Relaxed structures: Cr(110) on NaTaO3(120) (orthorhombic perovskite structure)

The metal film is strained to fit the substrate, and the learned potential PET-MAD placed it. DFT then relaxed the substrate's upper half and the film's two nearest planes, with the rest of the film rigid.

The substrate's slab alone (12 Na, 36 O and 12 Ta atoms), relaxed in r2SCAN+rVV10:
60
Lattice="0 5.4348 0 -13.4578 0 0 0 0 28.2436" pbc="T T F"
O -7.505 2.394 5.5
O -0.742 2.778 5.554
Na -9.677 2.643 6.118
Na -2.933 2.764 6.199
O -9.87 4.863 6.743
O -3.122 0.544 6.775
O -5.266 4.085 6.869
Ta -13.196 2.761 7.011
Ta -6.6 2.755 6.979
O -11.685 1.618 7.057
O -12.685 4.512 7.476
O -5.806 1.216 7.7
Ta -10.954 5.404 8.044
Ta -4.253 5.406 8.034
Na -1.227 0.015 8.257
O -7.878 3.179 8.258
O -0.876 2.279 8.396
Na -7.748 0.028 8.475
O -3.192 3.898 8.657
O -9.702 1.158 8.953
O -10.445 3.878 9.247
O -3.39 1.219 9.373
O -5.603 4.974 9.793
O -12.241 0.422 9.888
Na -12.334 2.703 10.043
Ta -9.039 2.717 9.982
Ta -2.276 2.718 9.986
Na -5.39 2.648 10.107
O -1.087 4.294 10.298
O -7.465 1.577 10.545
O -8.152 4.287 10.798
O -1.105 1.554 11.018
Na -10.23 5.359 11.222
Ta -6.574 0.001 11.336
Ta -13.341 5.434 11.331
Na -3.271 5.427 11.279
O -3.372 3.148 11.43
O -10.011 2.254 11.525
O -12.242 3.927 11.938
O -5.164 1.16 12.068
O -5.914 3.875 12.368
O -12.413 1.175 12.657
Na -7.882 2.762 12.844
O -1.27 4.995 12.935
O -7.713 0.474 13.07
Na -0.94 2.73 13.053
Ta -11.368 2.697 13.279
Ta -4.662 2.684 13.273
O -9.857 4.008 13.567
O -2.928 1.792 13.838
Ta -2.42 0.043 14.312
Ta -9.017 0.063 14.327
O -3.929 4.332 14.259
O -10.302 1.439 14.45
O -12.507 3.248 14.542
O -5.739 2.144 14.579
Na -12.708 0.022 15.12
Na -5.956 5.351 15.163
O -1.425 0.063 15.775
O -8.132 5.081 15.8

The substrate's slab alone (12 Na, 36 O and 12 Ta atoms), relaxed in r2SCAN+rVV10:
60
Lattice="0 5.4348 0 -13.4578 0 0 0 0 28.2436" pbc="T T F"
O -7.505 2.394 5.5
O -0.742 2.778 5.554
Na -9.677 2.643 6.118
Na -2.933 2.764 6.199
O -9.87 4.863 6.743
O -3.122 0.544 6.775
O -5.266 4.085 6.869
Ta -13.196 2.761 7.011
Ta -6.6 2.755 6.979
O -11.685 1.618 7.057
O -12.685 4.512 7.476
O -5.806 1.216 7.7
Ta -10.954 5.404 8.044
Ta -4.253 5.406 8.034
Na -1.227 0.015 8.257
O -7.878 3.179 8.258
O -0.876 2.279 8.396
Na -7.748 0.028 8.475
O -3.192 3.898 8.657
O -9.702 1.158 8.953
O -10.445 3.878 9.247
O -3.39 1.219 9.373
O -5.603 4.974 9.793
O -12.241 0.422 9.888
Na -12.334 2.703 10.043
Ta -9.039 2.717 9.982
Ta -2.276 2.718 9.986
Na -5.39 2.648 10.107
O -1.087 4.294 10.298
O -7.465 1.577 10.545
O -8.15 4.285 10.798
O -1.111 1.549 11.015
Na -10.223 5.365 11.213
Ta -6.574 0.001 11.337
Ta -13.34 5.434 11.332
Na -3.271 5.428 11.279
O -3.373 3.147 11.429
O -10.014 2.254 11.523
O -12.225 3.939 11.944
O -5.169 1.164 12.07
O -5.91 3.881 12.374
O -12.432 1.192 12.65
Na -7.868 2.751 12.836
O -1.27 4.989 12.932
O -7.738 0.469 13.06
Na -0.934 2.726 13.052
Ta -11.362 2.692 13.284
Ta -4.658 2.686 13.275
O -9.817 3.945 13.611
O -2.927 1.787 13.837
Ta -9.017 0.043 14.335
Ta -2.413 0.041 14.311
O -3.922 4.33 14.266
O -10.349 1.375 14.446
O -12.493 3.259 14.545
O -5.737 2.145 14.579
Na -12.685 0.036 15.134
Na -5.94 5.361 15.19
O -1.414 0.065 15.772
O -8.114 5.114 15.812

The strained film alone (48 Cr atoms), relaxed in r2SCAN+rVV10:
48
Lattice="0 5.4348 0 -13.4578 0 0 0 0 28.2436" pbc="T T F"
Cr -13.196 0.022 17.796
Cr -6.467 0.022 17.796
Cr -8.71 0.927 17.796
Cr -1.981 0.927 17.796
Cr -10.953 1.833 17.796
Cr -4.224 1.833 17.796
Cr -13.196 2.739 17.796
Cr -6.467 2.739 17.796
Cr -8.71 3.645 17.796
Cr -1.981 3.645 17.796
Cr -10.953 4.551 17.796
Cr -4.224 4.551 17.796
Cr -9.831 0.022 19.886
Cr -3.102 0.022 19.886
Cr -12.074 0.927 19.886
Cr -5.345 0.927 19.886
Cr -7.588 1.833 19.886
Cr -0.859 1.833 19.886
Cr -9.831 2.739 19.886
Cr -3.102 2.739 19.886
Cr -12.074 3.645 19.886
Cr -5.345 3.645 19.886
Cr -7.588 4.551 19.886
Cr -0.859 4.551 19.886
Cr -13.196 0.022 21.979
Cr -6.467 0.022 21.979
Cr -8.71 0.927 21.979
Cr -1.981 0.927 21.979
Cr -10.953 1.833 21.979
Cr -4.224 1.833 21.979
Cr -13.196 2.739 21.979
Cr -6.467 2.739 21.979
Cr -8.71 3.645 21.979
Cr -1.981 3.645 21.979
Cr -10.953 4.551 21.979
Cr -4.224 4.551 21.979
Cr -9.831 0.022 24.061
Cr -3.102 0.022 24.061
Cr -12.074 0.927 24.061
Cr -5.345 0.927 24.061
Cr -7.588 1.833 24.061
Cr -0.859 1.833 24.061
Cr -9.831 2.739 24.061
Cr -3.102 2.739 24.061
Cr -12.074 3.645 24.061
Cr -5.345 3.645 24.061
Cr -7.588 4.551 24.061
Cr -0.859 4.551 24.061
